Relaxed structures: amorphous Hf70Ta12Zr10La8 oxide

A learned potential made each cell by melting and quenching, and DFT then relaxed it at 0 K.

A cell of the glass, with its volume free (Hf23La2O67Ta4Zr4), relaxed in r2SCAN+rVV10:
100
Lattice="10.7165 0 0 0 10.7165 0 0 0 10.7165" pbc="T T T"
Hf 8.708 1.675 0.045
O 7.499 0.006 0.24
O 6.734 6.821 0.254
O 1.393 7.13 0.272
Hf 7.714 8.552 0.269
O 6.827 3.03 0.638
Hf 4.729 2.858 0.676
O 1.077 4.486 0.744
O 9.713 8.118 0.847
O 5.224 0.912 0.853
O 5.849 9.085 1.01
O 1.343 9.973 1.021
O 3.795 4.814 1.42
O 9.756 0.571 1.536
O 9.16 3.106 1.536
Hf 4.941 7.373 1.627
O 3.462 8.807 1.723
O 7.591 5.141 1.795
O 2.956 1.875 1.941
La 10.067 5.459 2.057
Hf 10.363 9.446 2.24
Hf 2.21 3.742 2.278
O 8.097 9.231 2.297
Hf 6.557 10.666 2.293
Hf 2.694 10.647 2.534
Ta 7.206 3.532 2.684
O 5.304 3.05 2.752
O 7.656 1.573 2.899
O 1.521 5.78 2.981
Hf 9.842 1.901 3.077
O 4.717 10.575 3.077
O 0.444 3.387 3.264
O 6.426 7.447 3.328
O 0.869 0.657 3.378
O 1.31 8.935 3.406
O 9.758 7.395 3.47
O 3.983 6.916 3.571
O 8.65 3.694 4.055
Hf 2.063 7.18 4.106
O 2.843 3.54 4.241
Hf 8.147 8.217 4.183
O 9.627 9.92 4.231
O 6.342 4.595 4.331
O 6.888 10.213 4.422
O 2.83 10.541 4.68
Hf 4.656 3.481 4.865
Hf 5.511 6.701 5.008
O 10.032 1.494 5.123
Hf 4.838 10.419 5.05
Ta 0.822 10.466 5.168
O 5.341 1.648 5.323
O 7.639 6.474 5.572
La 0.97 3.291 5.681
O 4.752 8.483 5.696
Hf 8.499 0.191 5.753
O 4.338 5.295 5.814
O 1.542 6.017 5.789
Zr 7.919 4.387 5.878
O 1.343 8.643 5.916
O 7.965 8.912 6.213
O 7.645 1.92 6.304
O 1.482 0.951 6.546
O 9.773 4.358 6.576
O 10.161 10.251 6.733
O 3.993 2.931 6.96
O 6.274 3.785 7.005
Ta 1.261 7.207 7.204
O 5.074 10.646 7.169
Ta 5.893 1.812 7.32
O 5.776 6.851 7.387
O 10.036 7.179 7.499
Hf 7.875 7.524 7.665
Hf 4.728 8.615 7.809
Hf 4.864 5.042 7.852
O 3.044 7.49 7.887
O 0.811 3.169 8.18
O 7.987 5.522 8.251
Hf 0.551 0.098 8.367
O 3.081 4.794 8.539
O 7.068 0.96 8.566
Zr 2.752 2.534 8.625
Hf 10.022 4.499 8.588
O 0.926 5.905 8.812
O 1.003 8.87 8.906
O 6.436 8.855 8.888
O 4.864 1.88 9.144
O 2.198 0.745 9.189
O 8.773 8.445 9.25
O 9.937 0.867 9.493
O 8.701 3.34 9.533
O 4.034 9.611 9.457
O 5.54 4.56 9.708
Hf 5.703 0.041 9.817
Zr 10.441 7.403 9.783
O 9.445 5.683 10.336
O 2.984 3.236 10.45
Hf 7.41 4.889 10.381
Hf 2.574 5.417 10.424
O 3.905 7.024 10.617
Zr 2.552 8.763 10.596

A cell of the glass, with its volume free (Hf23La4O68Ta4Zr3), relaxed in r2SCAN+rVV10:
102
Lattice="10.8862 0 0 0 10.8862 0 0 0 10.8862" pbc="T T T"
O 5.454 3.105 0.237
Hf 2.358 8.643 0.152
O 6.591 8.81 0.419
Hf 1.959 3.202 0.583
O 6.686 0.843 0.78
O 8.863 2.914 0.843
O 7.103 4.825 0.827
Hf 4.733 4.976 0.787
O 3.475 6.916 0.826
La 10.52 6.345 0.906
O 0.327 1.84 0.977
O 8.791 9.514 1.292
Hf 10.619 10.64 1.356
O 3.164 1.613 1.647
Hf 6.963 2.694 1.568
O 0.421 8.632 1.558
O 0.567 4.438 1.795
O 3.16 4.328 1.878
O 5.645 6.61 1.918
O 8.436 6.957 2.001
O 2.912 9.066 2.049
Ta 7.274 8.505 2.204
O 9.326 0.891 2.544
Hf 10.237 2.829 2.579
Ta 3.952 7.468 2.638
O 5.716 4.034 2.734
Zr 7.153 5.558 2.904
O 1.754 6.716 2.942
O 5.334 8.87 2.873
O 8.481 3.917 3.101
O 1.068 10.756 3.108
O 1.318 2.754 3.371
Hf 1.305 8.727 3.442
Hf 2.595 1.247 3.475
O 6.597 1.762 3.451
Hf 2.002 4.722 3.503
O 7.426 9.899 3.505
O 4 6 3.979
O 7.005 7.305 4.064
O 10.674 4.86 4.2
Hf 8.213 0.701 4.342
O 10.591 7.981 4.344
O 3.23 8.387 4.402
O 9.848 2.189 4.544
O 3.74 2.847 4.514
Hf 5.746 3.118 4.643
O 3.987 0.235 4.79
Zr 5.491 9.728 4.804
O 6.924 4.84 4.972
Hf 8.993 3.991 5.226
Hf 0.097 6.42 5.422
O 1.954 5.381 5.499
O 9.561 10.698 5.524
O 1.615 1.483 5.776
O 7.685 2.492 5.779
Hf 3.419 6.832 5.801
O 6.842 10.745 5.809
Hf 6.786 6.694 6.001
O 9.007 5.904 6.053
O 5.264 8.183 6.197
O 1.561 7.816 6.292
Hf 10.612 1.421 6.407
Hf 3.519 1.611 6.442
O 5.47 2.094 6.492
O 4.975 5.692 6.587
O 10.233 3.467 6.711
O 8.183 8.151 6.661
Hf 9.067 9.856 7.343
O 3.314 3.375 7.448
O 0.158 10.558 7.506
O 0.098 6.075 7.573
O 8.7 0.978 7.697
Ta 7.037 2.006 7.744
O 3.363 0.468 8.028
O 7.159 6.199 8.042
O 2.933 6.411 7.993
Hf 9.109 6.798 8.003
La 1.2 4.044 8.086
Ta 1.316 7.621 8.228
O 10.295 8.378 8.347
O 6.07 3.69 8.378
Hf 4.362 4.8 8.37
O 0.257 1.904 8.457
O 2.216 9.116 8.803
Zr 1.544 0.275 8.919
O 7.715 9.342 8.929
O 6.355 0.791 8.968
O 8.292 3.11 9.062
La 5.575 8.25 9.178
Hf 7.311 4.83 9.711
O 9.014 5.941 9.837
O 5.449 5.867 9.869
O 2.346 1.911 9.962
Hf 9.928 2.373 10.104
O 3.264 4.406 10.144
O 1.183 7.119 10.123
O 0.34 3.928 10.216
O 9.602 0.355 10.428
O 4.118 9.456 10.388
La 4.447 0.971 10.551
Hf 7.77 10.423 10.635
O 1.294 10.401 10.815

A cell of the glass, with its volume free (Hf24La2O67Ta4Zr3), relaxed in r2SCAN+rVV10:
100
Lattice="10.9104 0 0 0 10.9104 0 0 0 10.9104" pbc="T T T"
O 1.736 5.683 0.322
O 10.194 1.817 0.58
O 7.615 4.734 0.684
O 9.946 7.118 0.793
O 6.386 7.506 0.762
O 4.611 9.776 1.006
O 7.197 10.521 1.048
Hf 10.87 8.854 1.138
O 3.691 1.223 1.229
O 3.393 7.602 1.189
Ta 5.584 0.591 1.345
O 5.169 4.995 1.465
Hf 9.414 5.198 1.675
O 5.91 2.465 1.778
O 9.443 10.086 1.822
Hf 3.875 3.241 1.859
O 1.024 10.86 1.996
Ta 10.283 0.877 2.136
Hf 2.045 6.45 2.128
Hf 4.529 8.468 2.591
O 8.736 3.478 2.728
O 0.22 5.174 2.807
O 0.828 7.977 2.761
Hf 6.67 4.183 2.873
O 2.381 2.337 3.034
O 2.707 4.738 2.954
O 8.005 5.883 3.018
Hf 7.759 9.918 3.029
O 5.896 0.079 3.226
O 6.344 8.303 3.401
O 8.696 0.814 3.453
O 10.86 2.095 3.492
O 8.959 8.361 3.566
O 3.565 9.868 3.64
Hf 2.262 0.432 3.727
O 4.807 3.62 3.687
O 3.563 6.988 3.659
Hf 1.119 3.715 3.929
O 5.989 5.623 4.476
Hf 7.574 7.085 4.526
O 0.69 10.243 4.482
Hf 9.07 2.527 4.571
Hf 3.954 5.273 4.7
Zr 10.777 8.229 4.676
O 7.297 3.388 4.835
O 7.314 9.815 5.107
O 3.87 1.049 5.151
Hf 5.329 10.584 5.221
O 10.497 3.748 5.45
O 2.345 4.058 5.5
O 1.4 7.397 5.539
O 1.482 1.491 5.568
O 9.422 6.973 5.626
O 9.474 1.124 6.086
O 4.518 9.087 6.09
O 9.969 9.509 6.187
Ta 0.329 0.121 6.296
Zr 6.565 4.466 6.385
Hf 3.254 2.414 6.489
O 4.684 3.873 6.483
O 3.829 6.244 6.537
O 7.207 6.336 6.527
Hf 2.958 8.018 6.626
O 6.365 0.642 6.754
Hf 8.181 10.432 6.78
O 1.664 9.826 7.012
Zr 0.239 3.873 7.469
O 7.482 3.214 7.643
Hf 8.878 7 7.615
O 7.898 8.741 7.753
O 1.937 2.767 7.983
O 9.512 5.116 7.976
O 10.872 0.304 8.211
O 4.37 1.893 8.202
O 1.21 5.332 8.459
Hf 6.469 1.701 8.595
O 10.541 7.769 8.642
O 2.595 8.02 8.591
O 7.978 0.243 8.727
O 10.069 2.8 8.737
La 3.52 4.898 8.814
Hf 0.916 9.447 8.983
O 5.298 9.173 9.334
O 6.056 4.436 9.39
Hf 8.317 4.226 9.489
O 7.756 6.421 9.456
Hf 9.584 1.127 9.684
O 2.546 10.501 9.813
Hf 3.476 1.402 10.006
Hf 0.31 6.293 10.026
O 4.51 6.573 9.976
O 7.88 2.309 10.054
La 7.356 8.931 10.064
O 5.455 1.009 10.276
Hf 3.735 8.579 10.263
O 10.329 10.091 10.352
O 3.354 3.29 10.696
O 9.999 4.765 10.656
O 1.275 8.246 10.684
Ta 6.084 5.843 10.865

A cell of the glass, with its volume free (Hf23La2O67Ta4Zr4), relaxed in r2SCAN+rVV10:
100
Lattice="10.7121 0 0 0 10.7121 0 0 0 10.7121" pbc="T T T"
O 7.137 8.862 0.047
O 3.267 4.123 0.068
O 6.559 2.759 0.35
O 8.665 4.025 0.526
Hf 2.97 9.011 0.454
Hf 2.094 2.373 0.6
O 2.172 0.195 0.783
O 6.201 0.359 0.759
O 4.151 1.932 0.844
Zr 10.357 4.964 0.88
Hf 0.118 10.416 1.082
O 8.9 0.441 1.177
O 8.386 6.335 1.225
O 0.222 1.819 1.269
Hf 6.919 4.729 1.485
O 1.175 8.663 1.476
O 1.509 4.422 1.725
O 9.289 8.71 1.685
Hf 3.579 5.277 1.829
Hf 7.488 9.899 1.822
Ta 5.805 1.878 2.046
O 5.31 6.439 1.989
O 5.075 3.885 2.133
O 4.058 9.433 2.145
O 10.672 6.372 2.563
O 2.886 7.072 2.73
O 7.275 2.983 2.771
O 2.272 1.968 2.862
O 10.012 3.715 2.869
Hf 8.661 7.117 3.13
O 6.964 8.307 3.132
O 0.648 10.575 3.13
O 6.725 0.483 3.224
Hf 4.822 7.92 3.293
Hf 1.073 8.043 3.347
Hf 2.93 0.068 3.39
Hf 0.215 1.892 3.356
O 7.62 5.426 3.381
O 4.607 1.63 3.628
O 2.992 4.647 3.75
Hf 0.916 4.868 3.713
Hf 8.399 3.75 4.337
O 10.015 7.948 4.494
O 2.26 9.089 4.545
O 4.708 9.75 4.52
O 1.118 3.14 4.712
O 9.471 1.905 4.775
Hf 3.193 2.813 4.816
O 9.901 5.171 4.899
O 1.497 6.435 5.073
Hf 5.849 0.576 5.19
O 2.788 0.774 5.227
O 4.329 7.385 5.193
O 7.162 2.291 5.697
O 4.435 4.437 5.658
O 7.539 10.375 5.854
O 7.606 4.688 5.954
Zr 3.271 5.966 6.123
O 4.771 2.07 6.187
Hf 10.391 6.674 6.16
Hf 3.488 9.187 6.208
Hf 8.772 1.302 6.593
O 8.493 7.231 6.671
O 2.389 2.826 6.803
Hf 5.925 3.696 6.799
O 9.956 10.332 6.866
O 4.8 10.462 7.002
Hf 8.165 9.11 7.314
O 6.037 5.736 7.517
O 0.661 7.936 7.471
O 2.178 10.387 7.519
O 9.963 5.226 7.635
O 3.385 7.534 7.553
Hf 3.501 1.363 7.705
O 10.061 2.344 7.739
O 1.925 5.351 7.731
Ta 8.009 5.4 7.776
Zr 0.976 3.473 8.129
O 6.489 8.806 8.209
O 7.528 3.632 8.333
O 4.545 3.654 8.321
Ta 0.483 9.829 8.295
O 7.771 0.502 8.412
O 9.44 8.856 8.944
O 5.015 1.397 9.136
Zr 1.631 6.875 9.105
O 2.26 2.087 9.241
O 7.829 6.494 9.326
La 5.332 7.047 9.312
Hf 6.069 10.408 9.469
O 1.551 8.857 9.636
O 0.011 0.26 9.724
O 4.428 9.327 9.865
La 8.912 2.09 10.067
Ta 4.889 3.273 10.135
O 0.449 3.727 10.094
O 10.664 6.574 10.288
O 5.737 5.013 10.468
Hf 8.846 7.731 10.515
O 3.085 6.929 10.558

A cell of the glass, with its volume free (Hf23La4O68Ta4Zr3), relaxed in r2SCAN+rVV10:
102
Lattice="11.0086 0 0 0 11.0086 0 0 0 11.0086" pbc="T T T"
Hf 8.479 0.832 0.231
O 6.431 1.231 0.265
O 9.432 9.986 0.266
O 3.174 6.383 0.703
O 4.241 0.345 0.752
Hf 8.778 4.074 0.848
O 1.468 8.51 0.762
O 7.036 7.131 0.992
O 6.317 9.796 1.017
O 6.81 4.079 1.128
O 10.792 4.439 1.059
O 9.514 2.188 1.411
O 10.387 7.049 1.373
Hf 1.201 5.941 1.511
Zr 0.618 2.628 1.575
Ta 3.399 8.185 1.64
Hf 10.663 9.148 1.601
O 2.124 4.115 1.956
O 0.009 0.178 2.145
Hf 5.72 0.561 2.141
O 7.857 0.569 2.316
Hf 7.007 8.531 2.354
O 2.213 1.628 2.61
O 5.008 7.717 2.635
O 3.076 9.786 2.561
O 8.976 8.671 2.69
O 8.711 4.697 2.88
O 2.253 7.177 2.886
O 4.899 1.983 3.223
Zr 9.409 6.645 3.325
Hf 9.553 1.073 3.447
Hf 3.321 3.194 3.357
O 10.836 2.662 3.526
O 0.576 9.055 3.518
Hf 1.673 10.894 3.504
O 0.272 5.859 3.56
O 6.013 10.098 3.709
O 7.339 6.987 3.8
O 6.203 4.286 3.911
O 3.732 5.173 3.941
Hf 5.495 6.157 3.863
Ta 7.892 4.033 4.598
Hf 1.227 7.362 4.665
O 10.996 0.345 4.78
O 8.558 2.308 4.772
O 8.469 10.493 4.953
O 2.467 3.238 5.148
O 9.964 7.725 5.103
O 2.936 10.869 5.081
O 9.087 5.426 5.24
La 0.179 3.766 5.53
O 3.139 7.684 5.53
Ta 6.638 10.167 5.502
O 5.38 6.243 5.819
Hf 10.218 9.774 5.822
Zr 3.344 5.325 5.961
O 1.397 5.732 6.013
O 6.909 8.417 6.203
O 1.003 8.856 6.155
O 6.514 0.741 6.475
O 7.46 3.982 6.516
Ta 2.768 9.544 6.484
O 4.813 9.692 6.506
O 4.457 3.777 6.657
Hf 8.665 6.978 6.666
La 4.117 1.522 7.018
O 9.132 8.815 7.307
Hf 5.205 7.799 7.391
O 10.653 2.623 7.52
O 10.338 10.909 7.526
O 2.028 10.979 7.479
Hf 5.933 4.663 7.666
La 8.315 1.914 7.856
O 4.117 6.019 7.898
O 9.969 6.141 7.861
O 7.003 6.461 7.859
O 3.234 8.569 8.175
O 6.127 2.822 8.506
Hf 0.668 1.273 8.609
O 2.537 2.338 8.582
O 4.458 0.462 9.133
Hf 9.446 9.789 9.125
O 5.885 8.38 9.227
O 0.137 8.534 9.376
O 7.56 10.758 9.439
O 9.939 0.856 9.69
O 5.782 5.109 9.748
Hf 10.273 6.638 9.724
O 8.653 7.95 9.726
Hf 2.074 8.982 9.841
La 3.118 4.957 9.89
O 1.736 10.851 10.016
Hf 7.066 6.783 10.091
Hf 5.59 10.239 10.207
O 8.213 2.757 10.251
O 1.059 5.951 10.317
O 8.699 5.48 10.366
Hf 3.12 1.364 10.453
Hf 6.116 3.159 10.567
O 1.214 2.184 10.714
O 4.116 3.088 10.897
O 3.89 8.907 10.881

A cell of the glass, with its volume free (Hf24La2O67Ta4Zr3), relaxed in r2SCAN+rVV10:
100
Lattice="10.7668 0 0 0 10.7668 0 0 0 10.7668" pbc="T T T"
O 3.52 1.081 0.013
Hf 5.023 10.43 0.017
Zr 1.739 10.755 -0.001
O 10.599 6.367 0.086
Hf 10.121 2.087 0.431
O 3.345 9.303 0.4
O 7.97 2.481 0.72
Hf 1.507 5.224 0.764
O 1.238 1.626 0.946
Hf 6.866 4.165 0.882
O 2.632 6.895 0.939
Hf 3.92 2.768 1.148
O 6.576 6.28 1.188
O 10.696 3.853 1.343
O 5.571 1.352 1.369
O 8.799 9.613 1.4
Hf 7.457 0.635 1.641
O 1.085 9.518 1.646
O 6.019 9.552 1.636
La 8.825 7.171 1.664
O 9.468 1.138 2.144
O 2.637 4.342 2.214
O 5.39 4.162 2.292
O 8.356 4.793 2.433
Hf 2.577 8.312 2.354
O 0.363 5.886 2.847
O 4.509 7.617 2.804
Hf 10.293 10.14 2.815
O 3.613 9.949 2.988
O 3.454 2.139 3.071
Ta 10.085 4.277 3.148
Hf 5.652 5.968 3.182
O 10.093 8.192 3.373
Ta 5.538 9.225 3.389
O 7.034 10.714 3.543
O 6.867 7.807 3.676
O 1.035 0.533 3.948
O 9.102 2.837 4.127
Hf 2.825 3.922 4.121
O 1.985 7.792 4.182
Hf 3.015 0.656 4.297
O 0.767 3.343 4.331
O 4.071 5.51 4.411
O 6.512 2.637 4.649
O 9.479 10.448 4.622
O 9.641 5.347 4.84
Hf 0.108 7.042 4.782
O 4.988 10.575 4.818
O 6.817 5.585 4.912
Ta 6.78 0.903 5.225
Hf 10.377 1.513 5.162
Hf 7.869 3.926 5.419
O 1.675 5.433 5.397
O 3.209 2.388 5.512
O 4.987 8.03 5.637
Hf 7.088 7.424 5.846
O 9.105 7.835 5.881
Zr 3.23 6.87 5.96
O 8.418 1.179 6.145
O 6.981 9.512 6.133
O 2.923 10.574 6.369
O 0.253 10.47 6.539
O 0.851 2.086 6.598
O 9.531 3.49 6.601
Hf 0.648 4.15 6.579
Hf 9.087 9.775 6.619
O 5.65 1.012 6.727
O 1.217 7.723 6.66
Hf 4.881 9.819 6.907
O 3.809 5.625 7.249
Hf 2.728 1.831 7.428
O 7.207 3.766 7.355
Ta 1.498 9.491 7.588
O 6.966 6.872 7.74
O 3.424 8.494 7.768
O 10.399 5.525 7.881
O 1.998 3.698 7.97
O 4.329 2.715 8.207
O 8.155 10.541 8.232
O 10.19 8.853 8.293
Hf 8.83 4.324 8.427
O 1.923 0.336 8.668
La 6.495 1.834 8.738
O 4.957 10.662 8.755
Hf 3.701 4.47 8.94
Hf 0.249 7.039 9.064
O 9.593 2.876 9.392
O 2.029 6.099 9.368
O 1.536 8.672 9.455
O 4.699 6.055 9.747
Hf 6.585 6.861 9.715
Hf 3.437 7.685 9.846
O 7.658 5.016 9.925
O 5.394 8.454 9.947
Zr 8.842 9.761 9.898
O 8.378 7.796 10.124
O 10.394 0.222 10.306
O 7.139 0.073 10.472
O 5.325 3.5 10.471
O 2.66 3.851 10.586
